Relaxed point defects in In2AlO4F (Pnma)

Each is one defect in a periodic cell, named by the atoms that it adds and removes. Nearby atoms may have rearranged, and its site needn't be the most stable one. Unless it was free, the lattice is the bulk crystal's, which may come from another functional.

F in place of one In atom (Al16F17In31O64, charge +2), loosely relaxed in r2SCAN+rVV10:
128
Lattice="7.1405 -6.7411 0 7.1405 6.7411 0 0 0 15.0305" pbc="T T T"
O 6.038 0.833 0.073
O 5.947 4.159 0.116
O 5.949 -2.5 0.163
F 4.091 -0.853 0.739
F 11.279 -0.863 0.77
F 4.111 2.55 0.763
F 11.273 2.538 0.797
Al 4.503 0.845 0.909
In 7.938 -2.56 1.208
In 8.005 0.822 1.163
In 7.896 4.18 1.162
Al 4.482 -2.527 1.276
Al 11.659 0.838 1.268
Al 4.542 4.229 1.318
F 0.935 0.435 1.886
O 2.797 -2.512 2.119
O 9.997 0.84 2.109
O 10.058 -2.523 2.193
O 3.553 0.83 2.542
O 7.645 2.454 2.546
O 7.651 -0.785 2.568
O 7.794 5.934 2.592
O 5.063 0.856 2.68
O 5.593 4.302 2.73
O 7.74 -3.937 2.771
O 5.307 -2.482 2.815
O 12.549 0.855 2.768
In 9.623 -0.823 3.544
In 9.625 2.51 3.539
In 9.616 -4.163 3.638
In 2.602 -0.933 3.652
In 6.047 -4.201 3.938
In 6.118 -0.897 3.991
In 13.168 -0.772 3.994
In 6.105 2.632 3.984
O 1.856 0.798 4.68
O 9.024 0.852 4.735
O 8.879 4.187 4.675
O 9.019 -2.459 4.819
O 11.254 -0.825 4.922
O 4.17 2.549 4.908
O 11.264 2.557 4.92
O 4.202 -0.843 4.977
O 6.427 0.867 5.291
O 6.414 -5.881 5.388
O 6.425 -2.532 5.416
O 6.38 4.267 5.42
Al 0.948 0.846 6.177
Al 8.081 0.857 6.19
Al 8.051 4.223 6.213
In 4.385 -2.537 6.318
Al 8.05 -2.506 6.272
In 11.444 -2.503 6.279
In 4.369 0.864 6.286
In 11.44 0.867 6.262
F 7.688 2.531 6.733
F 7.735 -4.218 6.754
F 7.681 -0.803 6.761
F 7.735 5.915 6.754
O 2.409 0.854 7.331
O 9.53 4.213 7.327
O 9.514 -2.51 7.4
O 9.515 0.859 7.372
O 11.864 -0.821 7.641
O 4.735 -4.213 7.668
O 4.742 -0.837 7.682
O 4.731 2.545 7.654
F 6.555 -5.893 8.239
F 6.57 -2.526 8.224
F 6.546 4.222 8.234
F 6.529 0.855 8.253
In 2.77 -0.842 8.739
Al 6.204 -4.215 8.806
Al 6.198 -0.837 8.836
In 9.949 -0.825 8.795
Al 13.325 -0.833 8.797
In 2.795 2.533 8.773
Al 6.181 2.541 8.827
In 9.908 2.533 8.76
O 7.851 -4.21 9.627
O 7.851 -0.839 9.631
O 7.834 2.54 9.626
O 7.838 5.901 9.62
O 2.98 -2.525 10.085
O 10.109 -2.523 10.118
O 2.983 0.833 10.079
O 10.117 0.865 10.12
O 12.367 -0.841 10.246
O 5.279 -4.208 10.275
O 5.281 -0.86 10.314
O 5.236 2.528 10.288
In 1.048 0.841 11.048
In 8.18 -2.541 11.072
In 8.189 0.845 11.059
In 8.186 4.23 11.053
In 4.617 -2.543 11.466
In 4.604 0.832 11.466
In 11.791 0.841 11.455
In 4.614 4.218 11.463
O 8.934 -4.243 12.219
O 1.814 -0.823 12.199
O 8.784 -0.858 12.278
O 8.776 2.552 12.27
O 6.59 -5.908 12.406
O 6.556 -2.597 12.435
O 6.557 0.828 12.4
O 6.549 4.266 12.396
O 4.306 -0.824 12.941
O 11.409 -0.837 12.86
O 4.3 2.48 12.934
O 11.404 2.507 12.855
Al 9.785 -4.197 13.745
Al 2.646 -0.895 13.737
In 6.443 -0.889 13.716
Al 9.792 -0.857 13.705
Al 9.787 2.52 13.694
In 6.45 2.551 13.677
In 6.37 -4.258 13.842
In 6.362 5.927 13.821
F 3.108 -2.577 14.305
F 10.213 -2.513 14.277
F 10.107 0.834 14.266
F 3.048 0.83 14.498
O 8.296 5.646 14.705
O 8.311 -4.062 14.768
O 8.35 -0.868 14.882
O 8.342 2.505 14.861
O 12.907 0.835 15.021

F in place of one In atom (Al16F17In31O64, charge -2), relaxed in r2SCAN+rVV10:
128
Lattice="7.1405 -6.7411 0 7.1405 6.7411 0 0 0 15.0305" pbc="T T T"
O 5.977 0.831 0.092
O 5.936 -2.502 0.179
O 5.945 4.167 0.155
F 4.145 -0.801 0.729
F 11.272 -0.881 0.8
F 4.175 2.489 0.778
F 11.273 2.557 0.831
In 7.971 4.189 1.123
In 7.964 -2.606 1.221
Al 4.492 -2.485 1.3
In 7.848 0.817 1.315
Al 11.633 0.834 1.296
Al 4.53 4.185 1.329
Al 4.619 0.836 1.352
F 0.573 0.368 1.901
O 2.821 -2.476 2.086
O 9.946 0.843 2.093
O 10.047 -2.561 2.152
O 3.188 0.824 2.388
O 7.781 -0.925 2.615
O 7.771 2.616 2.579
O 7.741 5.857 2.627
O 5.788 0.842 2.671
O 7.723 -3.979 2.757
O 5.302 -2.463 2.84
O 12.437 0.825 2.848
O 5.487 4.251 2.792
In 9.617 -4.273 3.537
In 9.684 -0.863 3.542
In 9.688 2.551 3.525
In 2.646 -0.819 3.558
In 6.068 -4.206 3.9
In 6.13 2.552 3.945
In 6.154 -0.854 3.959
In 13.168 -0.809 3.996
O 9.045 0.862 4.726
O 9 4.268 4.685
O 9.175 -2.53 4.849
O 1.86 0.786 4.761
O 4.195 2.491 4.894
O 11.295 2.563 4.938
O 4.23 -0.828 4.968
O 11.275 -0.821 4.955
O 6.414 -5.894 5.417
O 6.477 -2.517 5.408
O 6.457 0.856 5.404
O 6.422 4.235 5.404
Al 8.113 -2.528 6.22
In 11.395 -2.548 6.217
Al 0.936 0.84 6.213
Al 8.111 0.855 6.188
Al 8.097 4.237 6.17
In 4.402 -2.514 6.28
In 4.357 0.854 6.272
In 11.476 0.865 6.265
F 7.759 2.548 6.74
F 7.731 -4.215 6.779
F 7.764 -0.828 6.77
F 7.719 5.898 6.794
O 9.551 4.222 7.337
O 9.518 -2.532 7.438
O 2.392 0.847 7.374
O 9.542 0.858 7.38
O 11.865 -0.849 7.642
O 4.744 -4.202 7.662
O 4.745 -0.834 7.686
O 4.728 2.535 7.656
F 6.522 -5.899 8.26
F 6.537 -2.519 8.274
F 6.534 0.85 8.273
F 6.526 4.204 8.264
Al 6.189 -4.212 8.833
Al 13.311 -0.851 8.811
In 2.777 -0.848 8.759
In 9.953 -0.839 8.797
In 2.798 2.529 8.799
Al 6.168 2.533 8.84
In 9.926 2.534 8.772
Al 6.185 -0.836 8.857
O 7.837 -4.217 9.623
O 7.844 -0.838 9.641
O 7.83 2.532 9.632
O 7.827 5.894 9.611
O 2.974 -2.538 10.087
O 10.109 -2.516 10.127
O 2.989 0.828 10.076
O 10.109 0.851 10.121
O 5.239 -4.216 10.28
O 5.255 -0.854 10.318
O 12.362 -0.849 10.263
O 5.22 2.522 10.293
In 8.171 -2.543 11.101
In 1.053 0.836 11.074
In 8.18 0.84 11.087
In 8.172 4.226 11.083
In 4.606 -2.54 11.492
In 4.582 0.828 11.502
In 11.78 0.835 11.481
In 4.603 4.21 11.496
O 8.953 -4.228 12.146
O 1.822 -0.845 12.138
O 8.791 -0.854 12.278
O 8.804 2.539 12.25
O 6.578 -5.91 12.418
O 6.538 -2.577 12.446
O 6.541 0.832 12.416
O 6.535 4.24 12.43
O 4.3 -0.85 12.939
O 11.391 -0.845 12.877
O 4.292 2.502 12.937
O 11.395 2.508 12.875
Al 9.729 -4.213 13.712
Al 2.599 -0.871 13.705
Al 9.755 -0.857 13.735
Al 9.759 2.507 13.708
In 6.396 -0.876 13.778
In 6.373 2.527 13.757
In 6.35 -4.259 13.879
In 6.34 5.933 13.863
F 2.857 0.829 14.249
F 3.066 -2.576 14.284
F 10.206 -2.52 14.283
F 10.104 0.83 14.257
O 8.276 -4.008 14.724
O 8.271 5.636 14.691
O 8.318 -0.847 14.904
O 8.311 2.467 14.86
O 12.847 0.838 15.026

F in place of one In atom (Al16F17In31O64, charge -4), loosely relaxed in r2SCAN+rVV10:
128
Lattice="7.1405 -6.7411 0 7.1405 6.7411 0 0 0 15.0305" pbc="T T T"
O 6.055 -2.556 0.146
O 5.971 0.863 0.093
O 13.203 0.871 0.106
O 5.98 4.171 0.085
F 4.288 -0.882 0.637
F 11.459 -0.804 0.608
F 11.392 2.517 0.687
F 4.148 2.523 0.777
In 8.066 -5.863 1.291
In 8.094 -2.561 1.285
Al 4.592 -2.537 1.292
Al 4.543 0.835 1.331
In 7.884 0.832 1.287
Al 11.758 0.836 1.281
Al 4.561 4.222 1.321
In 7.908 4.195 1.255
O 2.904 -2.575 2.001
O 10.085 -2.295 1.989
O 2.936 0.624 2.05
O 10.075 0.844 2.03
O 7.718 -4.2 2.504
O 7.82 5.885 2.526
O 7.795 -0.861 2.588
O 7.801 2.522 2.602
O 12.675 0.816 2.736
O 5.621 0.851 2.693
O 5.616 4.232 2.694
O 5.426 -2.477 2.807
In 2.645 -0.901 3.483
In 9.786 -0.84 3.508
In 9.781 2.454 3.483
In 6.211 -4.213 3.904
In 6.192 -0.831 3.958
In 13.425 -0.804 3.974
In 6.113 2.569 3.977
O 9.145 0.868 4.738
O 9.407 4.046 4.732
O 11.496 -0.815 4.802
O 11.439 2.474 4.834
O 4.244 -0.74 4.877
O 4.257 2.52 4.959
O 9.189 -1.922 5.129
O 1.422 -0.41 5.163
F 8.572 -4.374 5.332
O 6.521 0.814 5.345
O 6.67 4.251 5.3
O 6.399 -5.811 5.411
O 6.48 -2.554 5.388
Al 8.276 4.681 5.927
In 4.27 -2.526 6.116
In 11.173 -2.512 6.099
Al 8.021 -5.851 6.228
Al 8.097 -2.734 6.176
Al 8.144 0.779 6.179
In 11.487 0.824 6.195
In 4.424 0.907 6.274
F 7.782 2.391 6.89
F 7.54 -0.799 7.005
F 7.301 -4.31 7.235
F 7.337 6.104 7.209
O 2.366 0.881 7.342
O 9.438 4.384 7.312
O 9.587 0.743 7.35
O 9.362 -2.662 7.506
O 4.599 -4.128 7.623
O 11.786 -0.962 7.573
O 4.712 -0.822 7.606
O 4.674 2.561 7.7
F 6.521 4.171 8.33
F 6.423 -2.5 8.412
F 6.424 0.878 8.373
F 13.24 0.838 8.599
In 9.778 2.551 8.612
Al 13.314 -0.895 8.72
In 2.778 -0.815 8.726
Al 6.147 -4.184 8.775
In 9.941 -0.884 8.768
Al 6.206 -0.817 8.753
In 2.768 2.496 8.793
Al 6.146 2.549 8.811
O 7.813 -4.243 9.693
O 7.841 -0.826 9.656
O 7.819 2.52 9.65
O 7.802 5.911 9.682
O 2.947 -2.538 10.038
O 10.085 -2.551 10.148
O 2.97 0.82 10.113
O 10.109 0.879 10.058
O 12.325 -0.914 10.209
O 5.247 -0.833 10.243
O 5.269 -4.155 10.3
O 5.251 2.526 10.311
In 8.182 4.224 11.041
In 8.151 -2.54 11.06
In 1.024 0.832 11.06
In 8.202 0.839 11.053
In 4.599 -2.518 11.417
In 4.636 0.825 11.441
In 11.778 0.846 11.369
In 4.61 4.216 11.458
O 1.718 -0.85 12.226
O 8.84 -0.845 12.23
O 8.819 -4.23 12.255
O 8.789 2.536 12.259
O 6.533 -5.911 12.408
O 6.542 -2.52 12.435
O 6.561 0.817 12.417
O 6.552 4.23 12.413
O 4.289 -0.859 12.882
O 11.429 -0.823 12.871
O 4.295 2.512 12.892
O 11.414 2.524 12.873
Al 9.793 -4.223 13.691
Al 2.627 -0.857 13.701
Al 9.771 -0.831 13.692
In 6.412 2.52 13.735
Al 9.771 2.522 13.695
In 6.413 -4.214 13.767
In 6.374 -0.859 13.801
In 6.367 5.907 13.786
F 2.983 -2.542 14.229
F 10.133 -2.519 14.195
F 3 0.823 14.23
F 10.124 0.846 14.227
O 1.182 -0.862 14.841
O 8.39 -4.217 14.859
O 8.33 -0.824 14.86
O 8.33 2.509 14.875

F in place of one In atom (Al16F17In31O64, charge +1, atomic moments summing to 0.9 μB), loosely relaxed in r2SCAN+rVV10:
128
Lattice="7.1405 -6.7411 0 7.1405 6.7411 0 0 0 15.0305" pbc="T T T"
O 6.041 0.832 0.073
O 5.947 4.153 0.119
O 5.952 -2.5 0.167
F 4.095 -0.856 0.748
F 11.282 -0.865 0.779
F 4.112 2.546 0.768
F 11.276 2.538 0.811
Al 4.504 0.842 0.906
In 7.935 -2.555 1.202
In 8.012 0.823 1.159
In 7.906 4.185 1.151
Al 4.488 -2.528 1.288
Al 11.678 0.836 1.276
Al 4.547 4.228 1.319
F 0.925 0.438 1.909
O 2.796 -2.515 2.12
O 9.997 0.838 2.103
O 10.057 -2.526 2.187
O 3.555 0.83 2.542
O 7.644 2.455 2.544
O 7.656 -0.783 2.57
O 7.793 5.928 2.6
O 5.064 0.855 2.678
O 5.581 4.298 2.74
O 7.744 -3.933 2.763
O 5.313 -2.481 2.823
O 12.54 0.853 2.791
In 9.63 -0.822 3.54
In 9.628 2.508 3.531
In 9.617 -4.159 3.638
In 2.604 -0.94 3.651
In 6.04 -4.205 3.929
In 6.121 -0.902 3.989
In 13.168 -0.769 3.994
In 6.113 2.634 3.984
O 1.861 0.798 4.675
O 9.027 0.853 4.733
O 8.879 4.183 4.676
O 9.042 -2.459 4.818
O 11.256 -0.82 4.925
O 4.174 2.544 4.908
O 11.259 2.562 4.924
O 4.203 -0.842 4.979
O 6.43 0.865 5.291
O 6.419 -5.876 5.393
O 6.432 -2.533 5.415
O 6.379 4.266 5.422
Al 0.953 0.847 6.172
Al 8.088 0.857 6.189
Al 8.052 4.223 6.214
In 4.389 -2.538 6.319
Al 8.064 -2.505 6.261
In 11.435 -2.5 6.273
In 4.371 0.863 6.29
In 11.445 0.869 6.262
F 7.752 -4.215 6.745
F 7.689 2.529 6.731
F 7.688 -0.803 6.757
F 7.738 5.916 6.75
O 2.411 0.854 7.327
O 9.531 4.214 7.326
O 9.516 -2.506 7.407
O 9.518 0.86 7.372
O 11.866 -0.821 7.636
O 4.738 -4.213 7.663
O 4.744 -0.836 7.68
O 4.732 2.547 7.652
F 6.551 -5.89 8.239
F 6.564 -2.526 8.229
F 6.545 4.222 8.231
F 6.525 0.856 8.254
In 2.77 -0.842 8.743
Al 6.197 -4.215 8.82
Al 6.195 -0.838 8.843
In 9.955 -0.827 8.803
Al 13.322 -0.832 8.799
In 2.793 2.536 8.776
Al 6.179 2.543 8.833
In 9.919 2.533 8.771
O 7.85 -4.209 9.627
O 7.85 -0.838 9.625
O 7.835 2.541 9.623
O 7.835 5.903 9.61
O 2.976 -2.524 10.082
O 10.104 -2.527 10.124
O 2.981 0.839 10.072
O 10.109 0.861 10.121
O 12.357 -0.841 10.238
O 5.254 -4.211 10.27
O 5.274 -0.861 10.315
O 5.233 2.53 10.289
In 8.173 -2.536 11.075
In 1.048 0.839 11.051
In 8.185 0.847 11.063
In 8.186 4.236 11.058
In 4.615 -2.545 11.466
In 4.599 0.827 11.466
In 11.79 0.839 11.455
In 4.615 4.223 11.464
O 8.932 -4.237 12.224
O 1.822 -0.818 12.18
O 8.765 -0.857 12.277
O 8.763 2.553 12.271
O 6.588 -5.903 12.399
O 6.552 -2.607 12.437
O 6.549 0.831 12.399
O 6.545 4.273 12.397
O 4.308 -0.825 12.948
O 11.404 -0.841 12.854
O 4.302 2.479 12.936
O 11.398 2.508 12.852
Al 9.79 -4.199 13.743
Al 2.634 -0.9 13.727
In 6.444 -0.893 13.706
Al 9.787 -0.857 13.691
Al 9.784 2.519 13.686
In 6.453 2.556 13.671
In 6.352 -4.267 13.849
In 6.366 5.939 13.831
F 3.107 -2.581 14.304
F 10.21 -2.512 14.275
F 10.098 0.832 14.257
F 3.051 0.829 14.5
O 1.158 -1.093 14.71
O 8.314 -4.067 14.764
O 8.351 -0.873 14.882
O 8.344 2.504 14.859
O 12.899 0.836 15.017

F in place of one In atom (Al16F17In31O64, charge -1, atomic moments summing to 0.9 μB), loosely relaxed in r2SCAN+rVV10:
128
Lattice="7.1405 -6.7411 0 7.1405 6.7411 0 0 0 15.0305" pbc="T T T"
O 5.993 0.833 0.097
O 5.95 -2.502 0.181
O 5.949 4.164 0.157
F 4.15 -0.805 0.733
F 11.271 -0.882 0.805
F 4.167 2.489 0.77
F 11.279 2.556 0.836
In 7.973 4.194 1.123
In 7.97 -2.567 1.188
Al 4.498 -2.491 1.298
Al 4.625 0.836 1.321
In 7.877 0.827 1.287
Al 11.639 0.834 1.29
Al 4.531 4.185 1.324
F 0.602 0.394 1.871
O 10.035 -2.569 2.15
O 2.829 -2.476 2.099
O 9.956 0.84 2.1
O 3.202 0.823 2.389
O 7.76 -0.917 2.6
O 7.757 2.604 2.568
O 7.741 5.896 2.616
O 5.741 0.843 2.685
O 7.722 -3.976 2.758
O 5.323 -2.481 2.836
O 12.459 0.835 2.839
O 5.479 4.252 2.794
In 9.661 -4.271 3.547
In 9.67 -0.856 3.538
In 9.669 2.548 3.532
In 2.635 -0.827 3.57
In 6.033 -4.212 3.935
In 6.145 -0.856 3.969
In 13.16 -0.81 3.996
In 6.134 2.56 3.954
O 1.842 0.803 4.738
O 9.026 0.855 4.719
O 8.974 4.268 4.679
O 9.111 -2.547 4.803
O 4.195 2.502 4.907
O 11.267 2.56 4.95
O 4.22 -0.829 4.968
O 11.256 -0.834 4.956
O 6.404 -5.892 5.413
O 6.46 -2.53 5.402
O 6.449 0.854 5.397
O 6.418 4.24 5.404
Al 8.099 -2.534 6.221
In 11.433 -2.546 6.247
Al 0.934 0.841 6.208
Al 8.104 0.853 6.192
Al 8.092 4.237 6.179
In 4.389 -2.515 6.297
In 4.369 0.853 6.286
In 11.464 0.859 6.279
F 7.752 2.546 6.734
F 7.727 -4.218 6.776
F 7.754 -0.835 6.756
F 7.717 5.903 6.786
O 9.546 4.223 7.337
O 9.526 -2.531 7.408
O 2.398 0.847 7.361
O 9.535 0.854 7.378
O 11.868 -0.847 7.645
O 4.742 -4.205 7.664
O 4.745 -0.835 7.688
O 4.733 2.533 7.662
F 6.528 -5.898 8.258
F 6.543 -2.522 8.265
F 6.539 0.849 8.269
F 6.532 4.206 8.261
Al 6.191 -4.213 8.834
In 2.774 -0.847 8.764
In 9.952 -0.841 8.8
Al 13.316 -0.849 8.814
In 2.796 2.529 8.794
Al 6.175 2.532 8.844
In 9.923 2.534 8.776
Al 6.189 -0.839 8.856
O 7.842 -4.215 9.629
O 7.847 -0.841 9.638
O 7.833 2.532 9.634
O 7.83 5.896 9.616
O 2.975 -2.535 10.088
O 10.106 -2.523 10.125
O 2.984 0.834 10.082
O 10.11 0.851 10.12
O 5.244 -4.215 10.282
O 5.26 -0.856 10.319
O 12.36 -0.85 10.26
O 5.223 2.522 10.294
In 8.17 -2.54 11.099
In 1.049 0.835 11.076
In 8.183 0.842 11.085
In 8.176 4.226 11.084
In 4.608 -2.542 11.488
In 4.588 0.827 11.495
In 11.782 0.835 11.476
In 4.608 4.211 11.49
O 8.932 -4.224 12.186
O 1.819 -0.842 12.151
O 8.783 -0.852 12.28
O 8.799 2.539 12.258
O 6.578 -5.909 12.419
O 6.542 0.835 12.416
O 6.537 4.243 12.429
O 6.542 -2.584 12.453
O 4.303 -0.849 12.939
O 11.394 -0.848 12.876
O 4.291 2.5 12.935
O 11.398 2.508 12.874
Al 9.751 -4.223 13.729
Al 2.611 -0.874 13.709
Al 9.764 -0.853 13.724
In 6.387 2.534 13.744
Al 9.767 2.51 13.706
In 6.4 -0.874 13.76
In 6.345 -4.262 13.872
In 6.347 5.931 13.858
F 3.078 -2.575 14.298
F 10.193 -2.522 14.287
F 2.876 0.822 14.273
F 10.111 0.831 14.266
O 8.279 5.64 14.699
O 8.286 -4.046 14.76
O 8.326 -0.84 14.896
O 8.321 2.474 14.863
O 12.855 0.835 15.026

F in place of one In atom (Al16F17In31O64, charge -3, atomic moments summing to 0.8 μB), loosely relaxed in r2SCAN+rVV10:
128
Lattice="7.1405 -6.7411 0 7.1405 6.7411 0 0 0 15.0305" pbc="T T T"
O 6.042 -2.546 0.144
O 5.952 0.857 0.103
O 13.199 0.869 0.123
O 5.977 4.17 0.112
F 4.253 -0.886 0.633
F 11.444 -0.803 0.623
F 11.388 2.524 0.686
F 4.133 2.513 0.799
In 7.925 4.194 1.237
In 8.054 -2.565 1.293
Al 4.575 -2.531 1.29
Al 4.512 0.819 1.334
In 7.853 0.827 1.272
Al 11.751 0.844 1.269
In 0.93 0.871 1.291
Al 4.547 4.216 1.322
O 2.892 -2.586 2.018
O 10.056 -2.307 1.969
O 10.051 0.869 2.002
O 2.912 0.605 2.076
O 7.679 -4.219 2.501
O 7.766 5.872 2.52
O 7.798 -0.854 2.603
O 7.756 2.517 2.591
O 5.581 0.826 2.702
O 5.533 4.25 2.747
O 5.424 -2.472 2.795
O 12.592 0.796 2.777
In 9.833 -0.795 3.416
In 2.587 -0.929 3.505
In 9.74 2.444 3.486
In 6.172 -4.212 3.904
In 6.06 2.549 3.939
In 6.173 -0.831 3.958
In 13.38 -0.803 3.987
O 9.135 0.789 4.719
O 9.278 4.004 4.719
O 11.396 2.497 4.848
O 9.247 -2.182 4.909
O 4.211 -0.783 4.889
O 11.393 -0.838 4.882
O 4.235 2.505 4.986
O 1.351 -0.456 5.167
F 8.549 -4.39 5.301
O 6.503 0.826 5.35
O 6.363 -5.815 5.434
O 6.511 -2.563 5.355
O 6.54 4.27 5.364
Al 8.209 4.615 5.974
In 4.254 -2.523 6.144
Al 8.006 -5.868 6.218
Al 8.096 -2.747 6.187
In 11.471 -2.555 6.199
Al 8.136 0.843 6.16
In 11.473 0.847 6.225
In 4.411 0.877 6.27
F 7.808 2.512 6.748
F 7.748 -0.863 6.783
F 7.334 -4.286 7.228
F 7.332 6.057 7.225
O 2.353 0.887 7.325
O 9.464 4.393 7.313
O 9.461 -2.633 7.39
O 9.567 0.823 7.358
O 4.635 -4.109 7.626
O 11.808 -0.926 7.618
O 4.728 -0.801 7.633
O 4.716 2.514 7.729
F 6.553 0.86 8.261
F 6.466 -2.456 8.362
F 6.497 4.162 8.366
F 13.301 0.861 8.592
In 9.926 -0.86 8.737
In 2.764 -0.8 8.729
In 9.848 2.572 8.669
Al 6.176 -4.153 8.771
Al 13.344 -0.877 8.753
Al 6.179 -0.796 8.807
In 2.765 2.517 8.764
Al 6.18 2.514 8.84
O 7.847 -0.815 9.634
O 7.852 2.516 9.639
O 7.829 -4.205 9.688
O 7.832 5.918 9.69
O 2.96 -2.514 10.058
O 10.107 -2.533 10.106
O 2.98 0.847 10.099
O 10.126 0.868 10.065
O 12.377 -0.897 10.245
O 5.263 -4.137 10.278
O 5.254 -0.811 10.281
O 5.292 2.506 10.337
In 8.178 -2.529 11.066
In 1.038 0.85 11.068
In 8.212 0.844 11.064
In 8.188 4.235 11.06
In 4.608 -2.516 11.437
In 11.796 0.854 11.377
In 4.621 0.837 11.473
In 4.625 4.22 11.45
O 8.854 -4.215 12.244
O 1.732 -0.832 12.231
O 8.848 -0.845 12.234
O 8.814 2.541 12.246
O 6.547 -5.896 12.418
O 6.554 -2.522 12.433
O 6.569 0.823 12.427
O 6.561 4.231 12.432
O 4.293 -0.856 12.895
O 11.432 -0.824 12.876
O 4.3 2.525 12.903
O 11.423 2.526 12.877
Al 9.793 -4.215 13.702
Al 2.633 -0.851 13.712
Al 9.777 -0.832 13.703
In 6.398 2.522 13.749
Al 9.774 2.52 13.694
In 6.405 -4.21 13.78
In 6.381 -0.854 13.794
In 6.363 5.91 13.792
F 2.979 -2.543 14.232
F 10.14 -2.517 14.217
F 3.005 0.832 14.245
F 10.13 0.848 14.233
O 1.181 -0.86 14.842
O 8.379 -4.216 14.854
O 8.323 -0.823 14.863
O 8.325 2.506 14.867

O in place of one F atom (Al16F15In32O65, charge -1), loosely relaxed in r2SCAN+rVV10:
128
Lattice="7.1405 -6.7411 0 7.1405 6.7411 0 0 0 15.0305" pbc="T T T"
O 5.964 -2.532 0.128
O 5.97 0.844 0.148
O 13.104 0.845 0.128
O 5.97 4.209 0.148
F 11.303 2.527 0.742
F 4.172 -0.84 0.75
F 11.313 -0.847 0.75
F 4.162 2.527 0.752
In 7.908 -5.9 1.26
Al 4.519 -2.528 1.313
In 7.907 -2.529 1.261
Al 4.523 0.844 1.327
In 7.927 0.84 1.25
Al 11.66 0.841 1.313
Al 4.523 4.21 1.326
In 7.927 4.213 1.251
O 2.868 -2.521 2.122
O 10.007 -2.53 2.132
O 2.866 0.843 2.133
O 10.009 0.835 2.123
O 7.732 -4.215 2.587
O 7.734 -0.84 2.588
O 7.738 2.526 2.589
O 7.735 5.894 2.588
O 5.477 -2.529 2.755
O 5.467 0.845 2.782
O 12.618 0.841 2.756
O 5.467 4.209 2.781
In 9.648 -4.214 3.596
In 9.641 -0.868 3.597
In 2.501 -0.821 3.597
In 9.659 2.527 3.569
In 6.101 -4.214 3.965
In 6.098 -0.848 3.96
In 13.238 -0.84 3.96
In 6.106 2.527 3.967
O 9.015 0.833 4.739
O 9.017 4.219 4.741
O 8.97 -2.558 4.762
O 1.832 0.87 4.765
O 11.295 -0.861 4.915
O 4.155 -0.827 4.915
O 4.17 2.528 4.93
O 11.294 2.526 4.892
O 6.398 -5.919 5.372
O 6.396 -2.51 5.373
O 6.434 0.84 5.404
O 6.434 4.213 5.404
Al 8.092 0.813 6.215
Al 8.092 4.239 6.215
Al 8.036 -5.783 6.263
Al 8.036 -2.646 6.261
In 4.346 -2.524 6.25
In 11.491 -2.532 6.279
In 4.349 0.845 6.277
In 11.487 0.836 6.251
F 7.769 2.526 6.734
F 7.729 -0.877 6.763
F 7.731 5.93 6.763
O 7.599 -4.214 7.003
O 9.571 -2.499 7.362
O 2.431 0.812 7.364
O 9.545 0.827 7.372
O 9.545 4.225 7.373
O 4.739 -4.215 7.595
O 11.888 -0.866 7.656
O 4.747 -0.821 7.656
O 4.739 2.527 7.688
F 6.569 0.859 8.242
F 6.569 4.195 8.243
F 6.493 -5.973 8.342
F 6.491 -2.457 8.346
Al 6.334 -4.215 8.619
In 2.691 2.528 8.695
In 9.946 -0.853 8.765
Al 13.33 -0.885 8.835
In 2.805 -0.836 8.766
Al 6.189 -0.803 8.834
Al 6.196 2.526 8.84
In 9.992 2.525 8.759
O 7.85 -0.818 9.645
O 7.877 2.527 9.616
O 7.85 5.87 9.646
O 7.865 -4.215 9.681
O 2.985 -2.526 10.107
O 10.118 -2.55 10.103
O 10.125 0.836 10.107
O 2.978 0.863 10.101
O 5.298 -4.216 10.151
O 12.39 -0.883 10.291
O 5.25 -0.804 10.291
O 5.335 2.526 10.342
In 8.193 -2.533 11.07
In 1.052 0.845 11.07
In 8.186 0.847 11.07
In 8.188 4.206 11.071
In 4.665 -2.554 11.39
In 11.804 0.864 11.391
In 4.606 0.852 11.468
In 4.607 4.201 11.468
O 8.814 -4.215 12.283
O 1.678 -0.842 12.253
O 8.818 -0.845 12.253
O 8.814 2.526 12.256
O 6.549 -5.9 12.425
O 6.549 -2.53 12.425
O 6.548 0.839 12.446
O 6.549 4.214 12.446
O 4.277 -0.851 12.899
O 11.417 -0.837 12.899
O 4.273 2.526 12.925
O 11.424 2.526 12.868
Al 9.762 -4.215 13.733
Al 2.625 -0.849 13.705
Al 9.765 -0.84 13.705
Al 9.776 2.526 13.699
In 6.375 -4.214 13.761
In 6.355 -0.845 13.769
In 6.375 2.526 13.775
In 6.355 5.898 13.769
F 2.982 -2.533 14.276
F 10.115 -2.523 14.284
F 2.975 0.835 14.285
F 10.123 0.845 14.275
O 8.314 -4.215 14.899
O 1.174 -0.844 14.884
O 8.314 -0.844 14.883
O 8.326 2.526 14.885
